Relaxed crystal structures

Ba7CuIr8F48 (P1), relaxed in r2SCAN:
{"group": "P1", "cell": {"a": 9.809, "b": 9.802, "c": 9.825, "alpha": 97.65, "beta": 97.91, "gamma": 97.97}, "sites": [["Cu", "1a", 0.0738, 0.1441, 0.9607], ["Ba", "1a", 0.5024, -0.0032, 0.0029], ["Ba", "1a", -0.0003, 0.5242, -0.0023], ["Ba", "1a", -0.006, -0.0081, 0.4952], ["Ba", "1a", 0.5, 0.5044, -0.0003], ["Ba", "1a", 0.4969, -0.004, 0.5033], ["Ba", "1a", 0.0025, 0.5017, 0.4978], ["Ba", "1a", 0.5016, 0.4992, 0.5053], ["Ir", "1a", 0.243, 0.2454, 0.2526], ["Ir", "1a", 0.7485, 0.2525, 0.2497], ["Ir", "1a", 0.2509, 0.7507, 0.2517], ["Ir", "1a", 0.2511, 0.25, 0.7484], ["Ir", "1a", 0.7456, 0.749, 0.2506], ["Ir", "1a", 0.7522, 0.2496, 0.7509], ["Ir", "1a", 0.2514, 0.7507, 0.7501], ["Ir", "1a", 0.7507, 0.754, 0.7504], ["F", "1a", 0.3526, 0.4064, 0.2059], ["F", "1a", 0.8638, 0.4164, 0.2129], ["F", "1a", 0.3653, 0.9174, 0.2202], ["F", "1a", 0.371, 0.417, 0.7191], ["F", "1a", 0.8557, 0.9148, 0.2216], ["F", "1a", 0.8666, 0.4127, 0.7142], ["F", "1a", 0.3734, 0.9216, 0.7246], ["F", "1a", 0.8627, 0.9211, 0.7111], ["F", "1a", 0.2274, 0.3687, 0.4222], ["F", "1a", 0.7161, 0.3684, 0.4145], ["F", "1a", 0.2225, 0.8686, 0.4221], ["F", "1a", 0.2113, 0.3613, 0.913], ["F", "1a", 0.7086, 0.8592, 0.416], ["F", "1a", 0.7182, 0.365, 0.9131], ["F", "1a", 0.222, 0.8622, 0.9144], ["F", "1a", 0.7057, 0.8626, 0.9075], ["F", "1a", 0.4107, 0.2162, 0.3631], ["F", "1a", 0.9178, 0.2247, 0.371], ["F", "1a", 0.4153, 0.7132, 0.3652], ["F", "1a", 0.4134, 0.2182, 0.867], ["F", "1a", 0.9154, 0.7169, 0.3686], ["F", "1a", 0.927, 0.2316, 0.8783], ["F", "1a", 0.4162, 0.713, 0.8606], ["F", "1a", 0.9141, 0.7174, 0.8589], ["F", "1a", 0.1368, 0.0876, 0.3014], ["F", "1a", 0.6336, 0.0893, 0.2885], ["F", "1a", 0.1377, 0.5833, 0.2839], ["F", "1a", 0.1277, 0.0815, 0.7848], ["F", "1a", 0.6304, 0.5818, 0.2821], ["F", "1a", 0.6357, 0.0882, 0.7865], ["F", "1a", 0.1293, 0.58, 0.7763], ["F", "1a", 0.6353, 0.5824, 0.783], ["F", "1a", 0.2486, 0.1215, 0.0721], ["F", "1a", 0.7805, 0.1396, 0.0875], ["F", "1a", 0.2786, 0.6318, 0.0808], ["F", "1a", 0.2871, 0.1364, 0.5873], ["F", "1a", 0.7807, 0.6371, 0.085], ["F", "1a", 0.785, 0.1367, 0.5869], ["F", "1a", 0.2842, 0.6351, 0.585], ["F", "1a", 0.7874, 0.6398, 0.5879], ["F", "1a", 0.0738, 0.2742, 0.1341], ["F", "1a", 0.5778, 0.28, 0.1293], ["F", "1a", 0.0869, 0.7862, 0.1434], ["F", "1a", 0.086, 0.2817, 0.6347], ["F", "1a", 0.5766, 0.7803, 0.1314], ["F", "1a", 0.5843, 0.2764, 0.6311], ["F", "1a", 0.0877, 0.7861, 0.6363], ["F", "1a", 0.5845, 0.7835, 0.6341]]}

Ba7NiIr8F48 (P1), relaxed in r2SCAN:
{"group": "P1", "cell": {"a": 9.861, "b": 9.78, "c": 9.83, "alpha": 97.5, "beta": 97.85, "gamma": 98.07}, "sites": [["Ni", "1a", 0.0868, 0.1633, 0.9592], ["Ba", "1a", 0.4983, 0.9987, 0.0033], ["Ba", "1a", -0.0094, 0.5309, 1.0009], ["Ba", "1a", 0.9918, 0.9958, 0.4941], ["Ba", "1a", 0.5024, 0.4996, -0.0007], ["Ba", "1a", 0.5018, 0.9933, 0.5019], ["Ba", "1a", 0.0058, 0.4986, 0.4985], ["Ba", "1a", 0.5018, 0.5003, 0.5051], ["Ir", "1a", 0.2462, 0.2472, 0.2544], ["Ir", "1a", 0.748, 0.2526, 0.2499], ["Ir", "1a", 0.2504, 0.7504, 0.2519], ["Ir", "1a", 0.2524, 0.246, 0.7443], ["Ir", "1a", 0.7443, 0.7493, 0.2516], ["Ir", "1a", 0.7517, 0.2506, 0.7511], ["Ir", "1a", 0.251, 0.7491, 0.7511], ["Ir", "1a", 0.7492, 0.7541, 0.7503], ["F", "1a", 0.3528, 0.4086, 0.2045], ["F", "1a", 0.8632, 0.4156, 0.2121], ["F", "1a", 0.3714, 0.9213, 0.2251], ["F", "1a", 0.3732, 0.4168, 0.7215], ["F", "1a", 0.8568, 0.9131, 0.2208], ["F", "1a", 0.8672, 0.4136, 0.7153], ["F", "1a", 0.3701, 0.921, 0.7231], ["F", "1a", 0.8576, 0.917, 0.7099], ["F", "1a", 0.2302, 0.37, 0.4237], ["F", "1a", 0.7187, 0.3701, 0.4149], ["F", "1a", 0.2181, 0.8621, 0.4183], ["F", "1a", 0.1965, 0.3404, 0.9152], ["F", "1a", 0.7175, 0.8683, 0.4214], ["F", "1a", 0.7154, 0.3657, 0.9122], ["F", "1a", 0.2221, 0.8604, 0.9155], ["F", "1a", 0.7005, 0.858, 0.9074], ["F", "1a", 0.4147, 0.2194, 0.3615], ["F", "1a", 0.9173, 0.224, 0.3698], ["F", "1a", 0.4141, 0.711, 0.3634], ["F", "1a", 0.413, 0.2175, 0.8684], ["F", "1a", 0.9071, 0.7116, 0.3657], ["F", "1a", 0.9227, 0.2312, 0.8816], ["F", "1a", 0.4148, 0.7112, 0.8623], ["F", "1a", 0.9158, 0.722, 0.8638], ["F", "1a", 0.1414, 0.0892, 0.3052], ["F", "1a", 0.6332, 0.0903, 0.2895], ["F", "1a", 0.1283, 0.5799, 0.2786], ["F", "1a", 0.1262, 0.0776, 0.7803], ["F", "1a", 0.629, 0.582, 0.2831], ["F", "1a", 0.6353, 0.0883, 0.7862], ["F", "1a", 0.1325, 0.577, 0.7808], ["F", "1a", 0.6388, 0.5845, 0.7835], ["F", "1a", 0.2538, 0.1251, 0.074], ["F", "1a", 0.7767, 0.1378, 0.0877], ["F", "1a", 0.283, 0.6367, 0.0859], ["F", "1a", 0.2966, 0.1417, 0.5825], ["F", "1a", 0.7701, 0.6305, 0.0804], ["F", "1a", 0.7874, 0.1376, 0.5888], ["F", "1a", 0.2835, 0.634, 0.5859], ["F", "1a", 0.7897, 0.64, 0.5907], ["F", "1a", 0.0763, 0.276, 0.1387], ["F", "1a", 0.5774, 0.2804, 0.1302], ["F", "1a", 0.0887, 0.7906, 0.1453], ["F", "1a", 0.0869, 0.2769, 0.6296], ["F", "1a", 0.581, 0.7842, 0.1372], ["F", "1a", 0.5861, 0.2765, 0.6288], ["F", "1a", 0.0885, 0.7846, 0.6364], ["F", "1a", 0.579, 0.7789, 0.6305]]}

Ba7PdIr8F48 (P1), relaxed in r2SCAN:
{"group": "P1", "cell": {"a": 9.82, "b": 9.809, "c": 9.88, "alpha": 97.8, "beta": 97.63, "gamma": 98.2}, "sites": [["Pd", "1a", 0.0751, 0.1416, 0.9659], ["Ba", "1a", 0.504, 0.9962, 0.003], ["Ba", "1a", 0.0005, 0.5283, 0.9952], ["Ba", "1a", 0.992, 0.9909, 0.4953], ["Ba", "1a", 0.4998, 0.5044, -0.0009], ["Ba", "1a", 0.4965, 0.9948, 0.5042], ["Ba", "1a", 0.002, 0.502, 0.4976], ["Ba", "1a", 0.504, 0.5012, 0.5068], ["Ir", "1a", 0.2466, 0.2433, 0.2593], ["Ir", "1a", 0.7487, 0.2528, 0.2494], ["Ir", "1a", 0.2518, 0.7492, 0.2532], ["Ir", "1a", 0.2514, 0.2506, 0.7475], ["Ir", "1a", 0.7457, 0.7487, 0.25], ["Ir", "1a", 0.7502, 0.2508, 0.7492], ["Ir", "1a", 0.2511, 0.7514, 0.7498], ["Ir", "1a", 0.7508, 0.7556, 0.7502], ["F", "1a", 0.3511, 0.404, 0.207], ["F", "1a", 0.8641, 0.4163, 0.2117], ["F", "1a", 0.3681, 0.9155, 0.2234], ["F", "1a", 0.372, 0.4163, 0.7177], ["F", "1a", 0.8566, 0.9148, 0.2222], ["F", "1a", 0.8639, 0.4139, 0.7112], ["F", "1a", 0.3759, 0.9213, 0.7261], ["F", "1a", 0.8626, 0.9231, 0.7103], ["F", "1a", 0.2288, 0.3692, 0.4248], ["F", "1a", 0.7165, 0.3692, 0.4134], ["F", "1a", 0.2232, 0.8655, 0.4237], ["F", "1a", 0.2173, 0.3732, 0.9079], ["F", "1a", 0.7075, 0.8585, 0.4146], ["F", "1a", 0.7159, 0.3666, 0.9104], ["F", "1a", 0.2215, 0.8636, 0.9132], ["F", "1a", 0.7055, 0.8645, 0.9066], ["F", "1a", 0.4163, 0.2179, 0.3657], ["F", "1a", 0.9169, 0.225, 0.3707], ["F", "1a", 0.4149, 0.7104, 0.3657], ["F", "1a", 0.412, 0.2187, 0.8676], ["F", "1a", 0.9142, 0.7165, 0.368], ["F", "1a", 0.9251, 0.24, 0.8769], ["F", "1a", 0.414, 0.7126, 0.8606], ["F", "1a", 0.9133, 0.7198, 0.8588], ["F", "1a", 0.1437, 0.0856, 0.3117], ["F", "1a", 0.634, 0.0896, 0.2882], ["F", "1a", 0.1367, 0.5818, 0.2834], ["F", "1a", 0.1283, 0.0782, 0.779], ["F", "1a", 0.6298, 0.5815, 0.2807], ["F", "1a", 0.6345, 0.0893, 0.7858], ["F", "1a", 0.1258, 0.5818, 0.7739], ["F", "1a", 0.6349, 0.5838, 0.7829], ["F", "1a", 0.2585, 0.1146, 0.0824], ["F", "1a", 0.7807, 0.14, 0.0874], ["F", "1a", 0.2794, 0.6318, 0.082], ["F", "1a", 0.286, 0.1324, 0.5889], ["F", "1a", 0.7817, 0.6373, 0.0852], ["F", "1a", 0.7833, 0.137, 0.5863], ["F", "1a", 0.2845, 0.6351, 0.586], ["F", "1a", 0.7882, 0.6413, 0.5883], ["F", "1a", 0.0704, 0.2671, 0.1488], ["F", "1a", 0.5789, 0.2799, 0.1292], ["F", "1a", 0.0896, 0.7868, 0.1457], ["F", "1a", 0.0869, 0.2816, 0.6333], ["F", "1a", 0.5781, 0.7799, 0.1307], ["F", "1a", 0.5831, 0.2762, 0.63], ["F", "1a", 0.0891, 0.7876, 0.6362], ["F", "1a", 0.5854, 0.7843, 0.634]]}

LiBa7Ir8F48 (P1), relaxed in r2SCAN:
{"group": "P1", "cell": {"a": 9.805, "b": 9.847, "c": 9.759, "alpha": 97.77, "beta": 98.08, "gamma": 97.61}, "sites": [["Li", "1a", 0.0673, 0.1315, 0.9536], ["Ba", "1a", 0.4949, 1.0006, 0.0046], ["Ba", "1a", -0.001, 0.5076, 1.0002], ["Ba", "1a", 1.0002, 0.9941, 0.5013], ["Ba", "1a", 0.4975, 0.5048, -0.0017], ["Ba", "1a", 0.4993, 1.0007, 0.5023], ["Ba", "1a", 0.003, 0.5001, 0.497], ["Ba", "1a", 0.497, 0.4931, 0.5041], ["Ir", "1a", 0.2438, 0.2462, 0.2471], ["Ir", "1a", 0.7485, 0.2509, 0.2501], ["Ir", "1a", 0.2498, 0.7497, 0.2516], ["Ir", "1a", 0.2514, 0.2516, 0.7482], ["Ir", "1a", 0.7469, 0.7497, 0.2515], ["Ir", "1a", 0.7523, 0.2503, 0.7515], ["Ir", "1a", 0.2504, 0.7499, 0.7505], ["Ir", "1a", 0.7498, 0.751, 0.751], ["F", "1a", 0.3568, 0.4066, 0.2057], ["F", "1a", 0.8692, 0.4177, 0.219], ["F", "1a", 0.3626, 0.9146, 0.2189], ["F", "1a", 0.3712, 0.4208, 0.7205], ["F", "1a", 0.8563, 0.9123, 0.2205], ["F", "1a", 0.8641, 0.4127, 0.7127], ["F", "1a", 0.3706, 0.9184, 0.7228], ["F", "1a", 0.862, 0.9137, 0.7115], ["F", "1a", 0.2218, 0.3683, 0.4186], ["F", "1a", 0.7169, 0.3679, 0.415], ["F", "1a", 0.2223, 0.8683, 0.422], ["F", "1a", 0.2134, 0.3631, 0.9129], ["F", "1a", 0.7113, 0.8608, 0.4176], ["F", "1a", 0.7166, 0.3658, 0.9145], ["F", "1a", 0.2178, 0.8587, 0.9145], ["F", "1a", 0.7034, 0.8581, 0.9071], ["F", "1a", 0.4109, 0.216, 0.3621], ["F", "1a", 0.9125, 0.2158, 0.3658], ["F", "1a", 0.415, 0.7132, 0.3645], ["F", "1a", 0.4154, 0.2191, 0.8655], ["F", "1a", 0.9165, 0.7185, 0.3709], ["F", "1a", 0.9256, 0.2296, 0.8741], ["F", "1a", 0.4168, 0.7155, 0.8625], ["F", "1a", 0.9113, 0.7099, 0.8596], ["F", "1a", 0.1379, 0.0897, 0.2956], ["F", "1a", 0.6284, 0.0844, 0.2826], ["F", "1a", 0.1395, 0.5836, 0.286], ["F", "1a", 0.1311, 0.0847, 0.7804], ["F", "1a", 0.6328, 0.5854, 0.2858], ["F", "1a", 0.6383, 0.0888, 0.7889], ["F", "1a", 0.1308, 0.5812, 0.7781], ["F", "1a", 0.6342, 0.5829, 0.7829], ["F", "1a", 0.2633, 0.1281, 0.0726], ["F", "1a", 0.777, 0.138, 0.0866], ["F", "1a", 0.2781, 0.6309, 0.0812], ["F", "1a", 0.2871, 0.1369, 0.5856], ["F", "1a", 0.7805, 0.6359, 0.086], ["F", "1a", 0.787, 0.1359, 0.5876], ["F", "1a", 0.2855, 0.6369, 0.5849], ["F", "1a", 0.7865, 0.6384, 0.5885], ["F", "1a", 0.0815, 0.2796, 0.1283], ["F", "1a", 0.5828, 0.2882, 0.1377], ["F", "1a", 0.0851, 0.7823, 0.1435], ["F", "1a", 0.0865, 0.2838, 0.6327], ["F", "1a", 0.5777, 0.7802, 0.1316], ["F", "1a", 0.5814, 0.2749, 0.6292], ["F", "1a", 0.0852, 0.7819, 0.6351], ["F", "1a", 0.5849, 0.783, 0.6338]]}

Ba7ZnIr8F48 (P1), relaxed in r2SCAN:
{"group": "P1", "cell": {"a": 9.792, "b": 9.917, "c": 9.73, "alpha": 99.24, "beta": 96.48, "gamma": 98.39}, "sites": [["Zn", "1a", 0.9657, 0.093, 0.9464], ["Ba", "1a", 0.498, 0.9954, -0.0017], ["Ba", "1a", 0.0024, 0.5281, -0.0013], ["Ba", "1a", 0.0004, 0.9938, 0.5], ["Ba", "1a", 0.497, 0.5082, 0.996], ["Ba", "1a", 0.4979, 0.0004, 0.5032], ["Ba", "1a", 0.0009, 0.502, 0.4967], ["Ba", "1a", 0.5002, 0.4941, 0.4976], ["Ir", "1a", 0.2467, 0.2317, 0.243], ["Ir", "1a", 0.7655, 0.2435, 0.2366], ["Ir", "1a", 0.255, 0.7514, 0.2571], ["Ir", "1a", 0.2417, 0.2534, 0.76], ["Ir", "1a", 0.7473, 0.7497, 0.2549], ["Ir", "1a", 0.745, 0.2623, 0.7426], ["Ir", "1a", 0.2489, 0.7503, 0.7486], ["Ir", "1a", 0.7531, 0.7619, 0.7648], ["F", "1a", 0.3584, 0.3936, 0.1985], ["F", "1a", 0.8845, 0.4042, 0.2027], ["F", "1a", 0.3711, 0.916, 0.2265], ["F", "1a", 0.3646, 0.4116, 0.7155], ["F", "1a", 0.861, 0.9112, 0.2232], ["F", "1a", 0.8549, 0.4226, 0.6995], ["F", "1a", 0.3721, 0.92, 0.7248], ["F", "1a", 0.8758, 0.9491, 0.779], ["F", "1a", 0.2065, 0.3573, 0.4024], ["F", "1a", 0.7273, 0.3668, 0.4029], ["F", "1a", 0.2239, 0.8677, 0.4317], ["F", "1a", 0.2098, 0.3796, 0.92], ["F", "1a", 0.7209, 0.8734, 0.4281], ["F", "1a", 0.7082, 0.3812, 0.9045], ["F", "1a", 0.2179, 0.8607, 0.9171], ["F", "1a", 0.6988, 0.8545, 0.9318], ["F", "1a", 0.4144, 0.2234, 0.3713], ["F", "1a", 0.9209, 0.213, 0.3608], ["F", "1a", 0.4183, 0.7135, 0.367], ["F", "1a", 0.4053, 0.2245, 0.8741], ["F", "1a", 0.9127, 0.712, 0.3615], ["F", "1a", 0.9195, 0.2551, 0.8669], ["F", "1a", 0.4122, 0.7123, 0.8572], ["F", "1a", 0.912, 0.7196, 0.8713], ["F", "1a", 0.1413, 0.077, 0.2978], ["F", "1a", 0.6442, 0.086, 0.2736], ["F", "1a", 0.1404, 0.5848, 0.2863], ["F", "1a", 0.1158, 0.0954, 0.81], ["F", "1a", 0.6332, 0.5831, 0.2866], ["F", "1a", 0.6348, 0.1015, 0.7877], ["F", "1a", 0.1247, 0.5815, 0.7726], ["F", "1a", 0.6323, 0.5848, 0.7642], ["F", "1a", 0.2937, 0.1164, 0.0861], ["F", "1a", 0.803, 0.118, 0.0636], ["F", "1a", 0.2847, 0.6353, 0.0816], ["F", "1a", 0.2748, 0.1272, 0.5996], ["F", "1a", 0.7738, 0.6267, 0.0822], ["F", "1a", 0.7844, 0.1387, 0.5835], ["F", "1a", 0.283, 0.6329, 0.5801], ["F", "1a", 0.7997, 0.6625, 0.5928], ["F", "1a", 0.0752, 0.2301, 0.1057], ["F", "1a", 0.6065, 0.2755, 0.1179], ["F", "1a", 0.092, 0.7874, 0.1525], ["F", "1a", 0.0807, 0.2809, 0.6402], ["F", "1a", 0.581, 0.7833, 0.1483], ["F", "1a", 0.5759, 0.2759, 0.6208], ["F", "1a", 0.0858, 0.7877, 0.6394], ["F", "1a", 0.5938, 0.8, 0.6504]]}

Ba7MgIr8F48 (P1), relaxed in r2SCAN:
{"group": "P1", "cell": {"a": 9.798, "b": 9.913, "c": 9.726, "alpha": 99.23, "beta": 96.42, "gamma": 98.38}, "sites": [["Mg", "1a", 0.966, 0.0958, 0.9465], ["Ba", "1a", 0.498, 0.9953, 0.9984], ["Ba", "1a", 0.0021, 0.5277, 0.9985], ["Ba", "1a", -0.0002, 0.9937, 0.5005], ["Ba", "1a", 0.4973, 0.5084, 0.9957], ["Ba", "1a", 0.4976, 0.0007, 0.5032], ["Ba", "1a", 0.0005, 0.502, 0.4966], ["Ba", "1a", 0.5002, 0.4943, 0.4977], ["Ir", "1a", 0.2474, 0.2327, 0.2438], ["Ir", "1a", 0.766, 0.2429, 0.2362], ["Ir", "1a", 0.2547, 0.7515, 0.2569], ["Ir", "1a", 0.2413, 0.2535, 0.7607], ["Ir", "1a", 0.7473, 0.7498, 0.2548], ["Ir", "1a", 0.745, 0.2619, 0.7431], ["Ir", "1a", 0.2486, 0.7505, 0.7485], ["Ir", "1a", 0.7527, 0.7619, 0.7643], ["F", "1a", 0.3598, 0.3944, 0.1994], ["F", "1a", 0.8848, 0.404, 0.2024], ["F", "1a", 0.371, 0.9162, 0.2266], ["F", "1a", 0.3644, 0.4106, 0.7146], ["F", "1a", 0.8612, 0.9112, 0.2228], ["F", "1a", 0.8557, 0.422, 0.7003], ["F", "1a", 0.3723, 0.9199, 0.7249], ["F", "1a", 0.8744, 0.9494, 0.7798], ["F", "1a", 0.2062, 0.3584, 0.4028], ["F", "1a", 0.727, 0.3661, 0.4022], ["F", "1a", 0.2234, 0.8679, 0.4316], ["F", "1a", 0.2102, 0.3812, 0.92], ["F", "1a", 0.7208, 0.8736, 0.4279], ["F", "1a", 0.7085, 0.3813, 0.905], ["F", "1a", 0.2178, 0.8614, 0.9171], ["F", "1a", 0.6975, 0.8536, 0.9314], ["F", "1a", 0.4142, 0.2236, 0.3731], ["F", "1a", 0.921, 0.2128, 0.3609], ["F", "1a", 0.4177, 0.7136, 0.367], ["F", "1a", 0.4048, 0.2248, 0.8748], ["F", "1a", 0.9127, 0.712, 0.3611], ["F", "1a", 0.9183, 0.2526, 0.8681], ["F", "1a", 0.4116, 0.712, 0.857], ["F", "1a", 0.9115, 0.72, 0.8712], ["F", "1a", 0.1413, 0.078, 0.2982], ["F", "1a", 0.6446, 0.0854, 0.2731], ["F", "1a", 0.14, 0.5849, 0.286], ["F", "1a", 0.1146, 0.0978, 0.814], ["F", "1a", 0.6334, 0.5833, 0.2868], ["F", "1a", 0.6338, 0.1016, 0.788], ["F", "1a", 0.1241, 0.5818, 0.7724], ["F", "1a", 0.6324, 0.5843, 0.7639], ["F", "1a", 0.2955, 0.117, 0.0876], ["F", "1a", 0.8063, 0.1183, 0.0638], ["F", "1a", 0.2848, 0.6355, 0.0814], ["F", "1a", 0.2737, 0.1259, 0.6009], ["F", "1a", 0.7739, 0.6267, 0.0821], ["F", "1a", 0.784, 0.1384, 0.5837], ["F", "1a", 0.2825, 0.6329, 0.5801], ["F", "1a", 0.8002, 0.663, 0.5924], ["F", "1a", 0.0777, 0.2306, 0.1052], ["F", "1a", 0.6073, 0.2746, 0.1171], ["F", "1a", 0.0922, 0.7876, 0.1519], ["F", "1a", 0.0804, 0.2807, 0.6408], ["F", "1a", 0.581, 0.7834, 0.1486], ["F", "1a", 0.5767, 0.2766, 0.6212], ["F", "1a", 0.0858, 0.7884, 0.6397], ["F", "1a", 0.5936, 0.7996, 0.6497]]}

BaIrF6 (R-3), relaxed in HSE06:
{"group": "R-3", "cell": {"a": 7.528, "c": 7.331}, "sites": [["Ba", "3a", 0, 0, 0], ["Ir", "3b", 0, 0, 0.5], ["F", "18f", 0.0963, 0.2316, 0.6637]]}

Ba7MgIr8F48 (P-1), relaxed in r2SCAN:
{"group": "P-1", "cell": {"a": 9.613, "b": 9.778, "c": 9.959, "alpha": 99.98, "beta": 96.34, "gamma": 97.37}, "sites": [["Ba", "1a", 0, 0, 0], ["Ba", "1b", 0, 0, 0.5], ["Ba", "1c", 0, 0.5, 0], ["Ba", "1d", 0.5, 0, 0], ["Ba", "1e", 0.5, 0.5, 0], ["Ba", "1f", 0.5, 0, 0.5], ["Ba", "1g", 0, 0.5, 0.5], ["Mg", "1h", 0.5, 0.5, 0.5], ["Ir", "2i", 0.2491, 0.2448, 0.7521], ["Ir", "2i", 0.2492, 0.7579, 0.2444], ["Ir", "2i", 0.2505, 0.2759, 0.2578], ["Ir", "2i", 0.2744, 0.738, 0.7344], ["F", "2i", 0.0783, 0.6499, 0.2767], ["F", "2i", 0.0812, 0.1248, 0.779], ["F", "2i", 0.0914, 0.162, 0.3071], ["F", "2i", 0.1121, 0.6148, 0.7653], ["F", "2i", 0.1177, 0.2702, 0.0903], ["F", "2i", 0.1391, 0.7953, 0.084], ["F", "2i", 0.1404, 0.2861, 0.5926], ["F", "2i", 0.1558, 0.7677, 0.5755], ["F", "2i", 0.2001, 0.4448, 0.3529], ["F", "2i", 0.2179, 0.4118, 0.8801], ["F", "2i", 0.2212, 0.8992, 0.856], ["F", "2i", 0.2217, 0.9306, 0.3688], ["F", "2i", 0.2756, 0.5873, 0.1184], ["F", "2i", 0.2821, 0.0781, 0.6228], ["F", "2i", 0.2939, 0.1032, 0.1537], ["F", "2i", 0.3357, 0.5763, 0.6094], ["F", "2i", 0.3547, 0.2033, 0.9128], ["F", "2i", 0.3634, 0.7208, 0.4005], ["F", "2i", 0.3838, 0.7138, 0.9006], ["F", "2i", 0.3886, 0.3065, 0.4334], ["F", "2i", 0.4062, 0.3883, 0.2083], ["F", "2i", 0.4176, 0.3591, 0.7279], ["F", "2i", 0.4178, 0.8683, 0.2088], ["F", "2i", 0.434, 0.8653, 0.708]]}
